Relaxed structures from a DFT study of gaseous Si(NMe2)2(OiPr); name: bis(dimethylamido)(isopropoxo)silicon

They can include metastable forms and fragments. An ion may have rearranged or come apart. Learned potentials proposed many of the starting structures.

The neutral form of Si(NMe2)2(OiPr) (7 C, 19 H, 2 N, 1 O and 1 Si atoms, doublet), relaxed in ωB97X-D3(BJ):
30
pbc="F F F"
Si 0.474 0.162 -0.743
C 0.666 2.918 -0.299
N 1.297 1.61 -0.317
C 2.747 1.666 -0.303
H 0.968 3.532 -1.17
H 0.954 3.47 0.614
H -0.426 2.812 -0.306
H 3.168 0.65 -0.342
H 3.109 2.152 0.622
H 3.147 2.239 -1.161
C 1.532 -1.047 1.529
N 1.204 -1.14 0.117
C 1.345 -2.473 -0.432
H 1.394 -0.015 1.883
H 2.583 -1.337 1.716
H 0.889 -1.708 2.143
H 0.679 -3.202 0.072
H 1.096 -2.47 -1.505
H 2.382 -2.844 -0.326
C -2.326 -1.239 0.811
C -2.157 -0.464 -0.491
C -3.419 0.282 -0.899
O -1.103 0.493 -0.345
H -2.567 -0.546 1.633
H -1.397 -1.77 1.068
H -3.139 -1.977 0.726
H -1.89 -1.176 -1.296
H -4.26 -0.416 -1.038
H -3.694 1.011 -0.12
H -3.256 0.828 -1.841

The cation of Si(NMe2)2(OiPr) (7 C, 19 H, 2 N, 1 O and 1 Si atoms, charge +1, singlet), relaxed in ωB97X-D3(BJ):
30
pbc="F F F"
Si 0.488 0.168 -0.204
C 0.433 2.895 -0.166
N 1.208 1.646 -0.101
C 2.659 1.853 -0.004
H 0.748 3.485 -1.041
H 0.604 3.488 0.746
H -0.639 2.68 -0.257
H 3.201 0.905 -0.113
H 2.922 2.311 0.962
H 2.984 2.525 -0.814
C 2.291 -1.262 1.322
N 1.233 -1.214 0.304
C 0.853 -2.534 -0.22
H 2.439 -0.276 1.78
H 3.241 -1.602 0.881
H 1.999 -1.967 2.116
H 0.465 -3.169 0.591
H 0.083 -2.438 -0.997
H 1.731 -3.025 -0.667
C -2.384 -0.911 0.797
C -2.184 -0.616 -0.679
C -3.297 0.207 -1.297
O -0.941 0.143 -0.864
H -2.47 0.026 1.371
H -1.558 -1.513 1.209
H -3.313 -1.482 0.942
H -2.051 -1.551 -1.244
H -4.241 -0.355 -1.251
H -3.43 1.154 -0.75
H -3.078 0.431 -2.35

The anion of Si(NMe2)2(OiPr) (7 C, 19 H, 2 N, 1 O and 1 Si atoms, charge -1, singlet), relaxed in ωB97X-D3(BJ):
30
pbc="F F F"
Si 0.635 0.153 -0.844
C 1.143 2.74 0.101
N 1.506 1.349 0.235
C 2.938 1.19 0.308
H 1.561 3.219 -0.819
H 1.511 3.333 0.965
H 0.048 2.838 0.062
H 3.192 0.122 0.395
H 3.354 1.716 1.193
H 3.476 1.59 -0.587
C 0.841 -1.407 1.535
N 1.025 -1.321 0.11
C 1.27 -2.591 -0.511
H 0.643 -0.402 1.938
H 1.741 -1.815 2.05
H -0.012 -2.068 1.814
H 0.45 -3.328 -0.332
H 1.366 -2.456 -1.601
H 2.204 -3.071 -0.14
C -2.5 -1.218 -0.179
C -2.096 0.113 -0.822
C -3.21 1.155 -0.705
O -0.936 0.619 -0.223
H -2.679 -1.075 0.9
H -1.685 -1.949 -0.291
H -3.416 -1.631 -0.64
H -1.91 -0.076 -1.902
H -4.146 0.803 -1.176
H -3.412 1.373 0.358
H -2.901 2.093 -1.193

The neutral form of Si(NMe2)(OiPr) (5 C, 13 H, 1 N, 1 O and 1 Si atoms, singlet), relaxed in ωB97X-D3(BJ):
21
pbc="F F F"
Si -0.904 0.112 1.086
C -0.718 2.577 2.229
N -0.233 1.682 1.191
C 0.796 2.269 0.35
H 0.097 2.881 2.91
H -1.158 3.493 1.795
H -1.495 2.075 2.828
H 0.417 3.174 -0.159
H 1.117 1.545 -0.408
H 1.674 2.566 0.953
C -0.75 -1.721 -2.138
C -0.261 -1.807 -0.699
C 1.033 -2.597 -0.561
O -0.046 -0.482 -0.207
H -0.931 -2.726 -2.551
H 0.003 -1.215 -2.764
H -1.688 -1.148 -2.194
H -1.044 -2.296 -0.085
H 1.835 -2.115 -1.142
H 0.904 -3.628 -0.928
H 1.349 -2.64 0.493

The cation of Si(NMe2)(OiPr) (5 C, 13 H, 1 N, 1 O and 1 Si atoms, charge +1, doublet), relaxed in ωB97X-D3(BJ):
21
pbc="F F F"
Si -0.279 -0.676 0.271
C -1.045 -3.133 -0.61
N -0.514 -1.794 -0.913
C -0.215 -1.54 -2.333
H -0.315 -3.898 -0.913
H -1.986 -3.291 -1.157
H -1.24 -3.238 0.467
H -1.135 -1.656 -2.925
H 0.174 -0.522 -2.467
H 0.537 -2.263 -2.682
C -0.648 2.514 1.238
C 0.628 1.951 0.646
C 1.7 1.605 1.66
O 0.297 0.739 -0.129
H -0.434 3.47 1.739
H -1.066 1.827 1.995
H -1.401 2.698 0.459
H 1.028 2.626 -0.124
H 2.58 1.159 1.174
H 2.026 2.517 2.182
H 1.309 0.907 2.421
